Relaxed surfaces of Zr2Ti2N3 (R-3m)

Miller indices refer to the conventional cell with roughly a = 3.1 Å, c = 29.8 Å. A slab's termination, or an adsorbate's site, needn't be the most stable one. Unless it was free, the lattice is the bulk crystal's, which may come from another functional.

A (10-17) slab (15 N, 10 Ti and 10 Zr atoms), relaxed in r2SCAN:
35
Lattice="3.1404 0 0 -1.5702 11.9191 0 0 0 24.7271" pbc="T T F"
N 1.57 3.213 7.637
N 0 11.851 7.654
Zr 0 1.588 7.769
Zr 0 4.828 7.842
N 1.57 6.479 7.794
Ti 1.571 10.564 7.754
Ti -0.001 7.845 8.132
Ti 0 11.914 9.863
N 0 1.407 9.955
Zr 1.57 3.018 10.004
N 0 4.661 10.005
Zr 1.57 6.325 10.102
N 0 7.958 10.198
Ti 1.569 9.393 10.327
Ti 0 1.442 12.091
N 1.57 2.845 12.272
Zr 0 4.479 12.307
N 1.57 6.127 12.364
Zr 0 7.775 12.42
N 1.57 9.409 12.455
Ti 0 10.813 12.637
Ti 1.571 2.861 14.4
N 0 4.296 14.529
Zr 1.57 5.929 14.626
N 0 7.593 14.722
Zr 1.57 9.237 14.723
N 0 10.847 14.772
Ti 0 0.34 14.864
Ti 0.001 4.409 16.595
N 1.571 5.775 16.933
Zr 0 7.426 16.885
Ti 1.57 1.69 16.973
Zr 0 10.666 16.958
N 0 0.403 17.073
N 1.57 9.041 17.09

A (1 0 -1 10) slab (18 N, 12 Ti and 12 Zr atoms), relaxed in r2SCAN:
42
Lattice="3.1404 0 0 0 13.5639 0 0 0 26.1982" pbc="T T F"
N 1.57 1.422 7.532
Ti 0 2.783 7.67
N 1.57 11.719 7.922
Zr 0 13.346 7.863
Zr 0 10.135 8.322
N 1.57 8.487 8.48
Ti 0 7.209 8.755
N 0 3.293 9.597
Ti 1.57 4.724 9.611
Zr 1.57 1.648 9.848
N 0 13.542 10.011
Zr 1.57 11.92 10.288
N 0 10.314 10.499
Ti 1.57 8.903 10.646
Ti 0 6.533 11.552
N 1.57 5.075 11.657
Zr 0 3.445 11.838
N 1.57 1.813 12.113
Zr 0 0.174 12.303
Ti 0 10.715 12.605
N 1.57 12.123 12.558
N 0 6.895 13.641
Ti 1.57 8.302 13.593
Zr 1.57 5.279 13.896
N 0 3.64 14.085
Zr 1.57 2.009 14.36
N 0 0.378 14.541
Ti 1.57 12.484 14.647
Ti 0 10.115 15.552
N 1.57 8.703 15.7
Zr 0 7.097 15.911
N 1.57 5.475 16.187
Zr 0 3.805 16.351
Ti 0 0.729 16.588
N 1.57 2.16 16.601
Ti 1.57 11.808 17.443
N 0 10.53 17.718
Zr 1.57 8.882 17.876
Zr 1.57 5.671 18.336
N 0 7.299 18.276
Ti 1.57 2.671 18.528
N 0 4.031 18.666

A (1 0 -1 13) slab (18 N, 12 Ti and 12 Zr atoms), relaxed in r2SCAN:
42
Lattice="3.1404 0 0 -1.5702 15.5141 0 0 0 26.1359" pbc="T T F"
N 1.57 1.019 7.719
Ti 0 2.383 7.661
Zr 1.57 14.975 8.263
N 0 13.373 8.547
Zr 1.57 11.861 9.139
Ti 1.57 4.58 9.319
N 0 3.234 9.508
N 0 10.244 9.504
Ti 1.57 9.023 9.947
Zr 1.57 1.606 9.969
N 1.57 15.474 10.365
Zr 0 13.9 10.858
Ti 0 6.677 11.125
N 1.57 5.263 11.289
N 1.57 12.342 11.272
Ti 0 10.957 11.593
Zr 0 3.667 11.724
N 1.57 2.077 12.195
Zr 0 0.487 12.61
Ti 1.57 8.72 12.825
N 0 7.301 13.084
N 0 14.411 13.051
Ti 1.57 12.993 13.311
Zr 1.57 5.712 13.525
N 0 4.121 13.941
Zr 1.57 2.531 14.412
Ti 0 10.755 14.542
N 0 0.935 14.847
N 1.57 9.37 14.864
Ti 0 15.035 15.011
Zr 0 7.812 15.278
N 1.57 6.238 15.771
Zr 0 4.592 16.167
Ti 1.57 12.69 16.189
N 1.57 2.964 16.628
N 0 11.468 16.632
Ti 0 1.618 16.817
Zr 1.57 9.851 16.997
N 0 8.339 17.589
Zr 1.57 6.737 17.873
N 0 5.179 18.417
Ti 1.57 3.815 18.474

A (10-14) slab (12 N, 8 Ti and 8 Zr atoms), relaxed in r2SCAN:
28
Lattice="3.1404 0 0 0 10.7212 0 0 0 25.2013" pbc="T T F"
Ti 0 3.57 7.86
N 1.57 4.782 7.937
Zr 0 6.344 8.443
N 1.57 7.955 8.669
Zr 0 9.457 9.197
N 1.57 0.301 9.56
Ti 0 1.666 10.011
Ti 1.57 4.342 10.121
N 0 5.698 10.56
Zr 1.57 7.249 10.942
N 0 8.884 11.24
Zr 1.57 10.475 11.759
N 0 1.356 12.073
Ti 1.57 2.674 12.564
Ti 0 5.288 12.637
N 1.57 6.605 13.129
Zr 0 8.208 13.443
N 1.57 9.799 13.961
Zr 0 0.712 14.259
N 1.57 2.264 14.641
Ti 0 3.62 15.08
Ti 1.57 6.295 15.191
N 0 7.661 15.641
Zr 1.57 9.226 16.004
N 0 0.006 16.532
Zr 1.57 1.617 16.759
N 0 3.18 17.265
Ti 1.57 4.391 17.341

A (1 0 -1 16) slab (21 N, 14 Ti and 14 Zr atoms), relaxed in r2SCAN:
49
Lattice="3.1404 0 0 0 17.6689 0 0 0 27.5121" pbc="T T F"
Ti 0 2.065 7.68
N 1.57 0.719 7.872
Zr 0 16.894 8.571
N 1.57 15.333 9.009
Ti 1.57 4.395 9.089
N 0 3.094 9.44
Zr 0 13.893 9.749
Zr 1.57 1.532 10.054
N 1.57 12.322 10.274
N 0 17.61 10.614
Ti 0 6.698 10.656
Ti 0 11.151 10.837
N 1.57 5.353 10.939
Zr 1.57 16.098 11.257
Zr 0 3.792 11.589
N 0 14.59 11.823
N 1.57 2.244 12.215
Ti 1.57 8.943 12.24
Ti 1.57 13.247 12.284
N 0 7.55 12.554
Zr 0 0.707 12.789
Zr 1.57 6.006 13.138
N 1.57 16.841 13.381
Ti 0 11.148 13.726
N 0 4.465 13.756
Ti 0 15.452 13.786
N 1.57 9.758 14.131
Zr 1.57 2.924 14.374
Zr 0 8.224 14.723
N 0 1.381 14.958
Ti 1.57 13.353 15.228
N 1.57 6.687 15.297
Ti 1.57 17.656 15.272
N 0 12.009 15.689
Zr 0 5.139 15.923
Zr 1.57 10.502 16.255
N 1.57 3.578 16.573
Ti 0 15.448 16.676
Ti 0 2.233 16.856
N 0 8.989 16.899
N 1.57 14.278 17.238
Zr 1.57 7.399 17.458
Zr 0 12.707 17.763
N 0 5.837 18.072
Ti 1.57 4.536 18.423
N 1.57 11.266 18.503
Zr 0 9.706 18.941
N 1.57 8.212 19.64
Ti 0 6.865 19.832

A (0001) slab (6 N, 4 Ti and 4 Zr atoms), relaxed in r2SCAN:
14
Lattice="3.1404 0 0 -1.5702 2.7197 0 0 0 32.7636" pbc="T T F"
Ti 0 0 7.546
N 0 1.813 8.56
Zr 1.57 0.907 9.957
N 0 0 11.349
Zr 0 1.813 12.72
N 1.57 0.907 14.07
Ti 0 0 15.176
Ti 0 1.813 17.587
N 1.57 0.907 18.694
Zr 0 0 20.044
N 0 1.813 21.414
Zr 1.57 0.907 22.807
N 0 0 24.203
Ti 0 1.813 25.218

A (1 0 -1 28) slab (33 N, 22 Ti and 22 Zr atoms), relaxed in r2SCAN:
77
Lattice="3.1404 0 0 0 27.3154 0 0 0 30.168" pbc="T T F"
Ti 0 1.319 7.726
N 1.57 0.054 8.214
Ti 1.57 3.883 8.587
N 0 2.699 9.224
Zr 0 26.068 9.227
Ti 0 6.42 9.586
N 1.57 24.65 9.997
Zr 1.57 1.322 10.164
N 1.57 5.21 10.197
Ti 1.57 8.953 10.574
Zr 0 23.418 11.04
N 0 27.223 11.062
Zr 0 3.857 11.167
N 0 7.734 11.2
Ti 0 11.489 11.551
N 1.57 22.008 11.903
Zr 1.57 25.9 12.022
N 1.57 2.506 12.12
Zr 1.57 6.381 12.169
N 1.57 10.268 12.186
Ti 1.57 14.05 12.524
Ti 0 20.995 12.712
N 0 24.563 12.908
Zr 0 1.145 13.016
N 0 5.023 13.125
Zr 0 8.916 13.152
N 0 12.828 13.153
Ti 0 16.656 13.528
Ti 1.57 23.36 13.654
N 1.57 27.103 13.927
Zr 1.57 3.671 14.074
N 1.57 7.558 14.112
Zr 1.57 11.47 14.122
N 1.57 15.399 14.119
Ti 1.57 19.207 14.577
Ti 0 25.845 14.629
N 0 2.301 14.972
Zr 0 6.192 15.077
N 0 10.109 15.084
Zr 0 14.027 15.091
N 0 17.918 15.196
Ti 0 21.69 15.539
Ti 1.57 1.012 15.591
N 1.57 4.82 16.049
Zr 1.57 8.749 16.046
N 1.57 12.661 16.056
Zr 1.57 16.548 16.094
N 1.57 20.432 16.241
Ti 1.57 24.174 16.514
Ti 0 3.563 16.64
N 0 7.391 17.015
Zr 0 11.303 17.016
N 0 15.196 17.043
Zr 0 19.074 17.152
N 0 22.972 17.26
Ti 0 26.54 17.456
Ti 1.57 6.169 17.644
N 1.57 9.951 17.982
Zr 1.57 13.838 17.999
N 1.57 17.713 18.048
Zr 1.57 21.635 18.146
N 1.57 25.526 18.265
Ti 0 8.73 18.617
N 0 12.484 18.968
Zr 0 16.362 19.001
N 0 20.311 19.106
Zr 0 24.117 19.129
Ti 1.57 11.266 19.594
N 1.57 15.008 19.971
Zr 1.57 18.897 20.004
N 1.57 22.885 20.171
Ti 0 13.799 20.582
N 0 17.52 20.944
Zr 0 21.466 20.941
Ti 1.57 16.336 21.581
N 1.57 20.165 21.954
Ti 0 18.9 22.442

A (1 0 -1 19) slab (24 N, 16 Ti and 16 Zr atoms), relaxed in r2SCAN:
56
Lattice="3.1404 0 0 -1.5702 19.9621 0 0 0 28.4949" pbc="T T F"
Ti 0 1.814 7.694
N 1.57 0.488 7.991
Zr 1.57 19.013 8.802
Ti 1.57 4.232 8.92
N 0 2.965 9.377
N 0 17.494 9.356
Zr 1.57 1.461 10.105
Zr 1.57 16.117 10.205
Ti 0 6.616 10.283
N 1.57 5.325 10.702
N 1.57 19.887 10.784
N 0 14.593 10.851
Zr 0 3.834 11.465
Ti 1.57 13.47 11.502
Zr 0 18.432 11.541
Ti 1.57 9.028 11.668
N 0 7.699 12.061
N 1.57 2.346 12.207
N 1.57 16.975 12.22
Zr 1.57 6.194 12.824
Ti 0 15.674 12.782
Zr 0 0.863 12.896
Ti 0 11.388 13.073
N 1.57 10.019 13.498
N 0 4.693 13.567
N 0 19.341 13.599
Ti 1.57 17.991 14.11
Zr 0 8.527 14.191
Zr 1.57 3.207 14.304
Ti 1.57 13.705 14.385
N 1.57 7.041 14.927
N 0 12.355 14.896
N 0 1.715 14.997
Ti 1.57 0.346 15.422
Zr 1.57 10.871 15.599
Zr 0 5.54 15.671
Ti 0 16.022 15.713
N 0 9.387 16.288
N 1.57 14.721 16.275
N 1.57 4.034 16.434
Ti 0 2.705 16.827
Zr 1.57 7.9 17.03
Zr 0 13.264 16.954
Ti 1.57 18.226 16.993
N 0 17.103 17.644
N 1.57 11.809 17.711
N 0 6.408 17.793
Ti 1.57 5.118 18.212
Zr 1.57 15.579 18.29
Zr 0 10.272 18.39
N 1.57 8.768 19.118
N 0 14.202 19.139
Ti 0 7.502 19.574
Zr 1.57 12.682 19.693
N 0 11.246 20.504
Ti 1.57 9.919 20.8

A (1 0 -1 22) slab (27 N, 18 Ti and 18 Zr atoms), relaxed in r2SCAN:
63
Lattice="3.1404 0 0 0 22.3512 0 0 0 29.2139" pbc="T T F"
Ti 0 1.615 7.706
N 1.57 0.311 8.081
Ti 1.57 4.098 8.785
Zr 0 21.277 8.978
N 0 2.863 9.317
N 1.57 19.795 9.622
Ti 0 6.547 10.003
Zr 1.57 1.407 10.134
N 1.57 5.287 10.503
Zr 0 18.475 10.553
N 0 22.268 10.906
Ti 1.57 9.002 11.213
N 1.57 16.993 11.29
Zr 0 3.85 11.352
N 0 7.731 11.72
Zr 1.57 20.864 11.748
Ti 0 15.912 12.008
N 1.57 2.417 12.182
Ti 0 11.491 12.442
N 0 19.453 12.513
Zr 1.57 6.288 12.569
N 1.57 10.186 12.924
Zr 0 0.981 12.959
Ti 1.57 18.188 13.153
N 0 4.842 13.4
Ti 1.57 13.94 13.702
N 1.57 21.896 13.75
Zr 0 8.733 13.77
Zr 1.57 3.408 14.226
N 0 12.6 14.209
Ti 0 20.582 14.34
N 1.57 7.281 14.607
Ti 0 16.331 14.874
N 0 1.961 15.005
Zr 1.57 11.153 14.988
Zr 0 5.828 15.444
Ti 1.57 0.621 15.512
N 1.57 15.016 15.464
N 0 9.719 15.814
Ti 1.57 18.724 16.061
N 1.57 4.375 16.29
Zr 0 13.58 16.255
Zr 1.57 8.273 16.645
N 0 17.46 16.701
Ti 0 3.07 16.772
N 1.57 12.144 17.032
Ti 0 21 17.206
N 0 6.83 17.494
Zr 1.57 16.048 17.466
Zr 0 10.711 17.862
N 1.57 19.919 17.924
Ti 1.57 5.559 18.001
N 0 14.644 18.308
N 1.57 9.274 18.711
Zr 0 18.437 18.661
Zr 1.57 13.154 19.08
Ti 0 8.014 19.211
N 1.57 17.117 19.592
N 0 11.698 19.897
Zr 0 15.635 20.236
Ti 1.57 10.463 20.429
N 1.57 14.25 21.133
Ti 0 12.946 21.508
